Relaxed crystal structures

Mn2Pd5Au5 (C2/m), relaxed in r2SCAN:
{"group": "C2/m", "cell": {"a": 11.926, "b": 3.999, "c": 8.941, "beta": 116.19}, "sites": [["Mn", "4i", 0.084, 0, 0.7462], ["Pd", "2a", 0, 0, 0], ["Pd", "4i", 0.1646, 0, 0.4984], ["Pd", "4i", 0.2559, 0, 0.2526], ["Au", "2d", 0, 0.5, 0.5], ["Au", "4i", 0.3336, 0, 0.9991], ["Au", "4i", 0.4152, 0, 0.7471]]}

MnAu5 (P-3m1), relaxed in r2SCAN:
{"group": "P-3m1", "cell": {"a": 2.969, "c": 13.613}, "sites": [["Mn", "1a", 0, 0, 0], ["Au", "2d", "1/3", "2/3", 0.154], ["Au", "2d", "1/3", "2/3", 0.6713], ["Au", "1b", 0, 0, 0.5]]}

CaMn2Au4 (I4/mmm), relaxed in r2SCAN:
{"group": "I4/mmm", "cell": {"a": 6.965, "c": 5.394}, "sites": [["Ca", "2a", 0, 0, 0], ["Mn", "4d", 0, 0.5, 0.25], ["Au", "8h", 0.2981, 0.2981, 0]]}

MnAuGa (P63/mmc), relaxed in r2SCAN:
{"group": "P6_3/mmc", "cell": {"a": 4.392, "c": 5.856}, "sites": [["Mn", "2a", 0, 0, 0], ["Ga", "2c", "1/3", "2/3", 0.25], ["Au", "2d", "1/3", "2/3", 0.75]]}

MnAuGe (Cmcm), relaxed in r2SCAN:
{"group": "Cmcm", "cell": {"a": 4.023, "b": 8.46, "c": 5.971}, "sites": [["Mn", "4a", 0, 0, 0], ["Au", "4c", 0, 0.3205, 0.25], ["Ge", "4c", 0, 0.6282, 0.25]]}

LaMn2Au4 (I4/mmm), relaxed in r2SCAN:
{"group": "I4/mmm", "cell": {"a": 7.067, "c": 5.443}, "sites": [["La", "2a", 0, 0, 0], ["Mn", "4d", 0, 0.5, 0.25], ["Au", "8h", 0.3012, 0.3012, 0]]}

Mn2AuAl (F-43m), relaxed in r2SCAN:
{"group": "F-43m", "cell": {"a": 6.248}, "sites": [["Al", "4a", 0, 0, 0], ["Mn", "4b", 0.5, 0.5, 0.5], ["Mn", "4d", 0.75, 0.75, 0.75], ["Au", "4c", 0.25, 0.25, 0.25]]}

LaMn3Au2 (P6/mmm), relaxed in r2SCAN:
{"group": "P6/mmm", "cell": {"a": 5.59, "c": 4.463}, "sites": [["La", "1a", 0, 0, 0], ["Au", "2c", "1/3", "2/3", 0], ["Mn", "3g", 0.5, 0, 0.5]]}

YMn3Au2 (P6/mmm), relaxed in r2SCAN:
{"group": "P6/mmm", "cell": {"a": 5.403, "c": 4.483}, "sites": [["Y", "1a", 0, 0, 0], ["Au", "2c", "1/3", "2/3", 0], ["Mn", "3g", 0.5, 0, 0.5]]}

CaMn3Au2 (P6/mmm), relaxed in r2SCAN:
{"group": "P6/mmm", "cell": {"a": 5.531, "c": 4.43}, "sites": [["Ca", "1a", 0, 0, 0], ["Au", "2c", "1/3", "2/3", 0], ["Mn", "3g", 0.5, 0, 0.5]]}

ThMn3Au2 (P6/mmm), relaxed in r2SCAN:
{"group": "P6/mmm", "cell": {"a": 5.514, "c": 4.441}, "sites": [["Th", "1a", 0, 0, 0], ["Au", "2c", "1/3", "2/3", 0], ["Mn", "3g", 0.5, 0, 0.5]]}
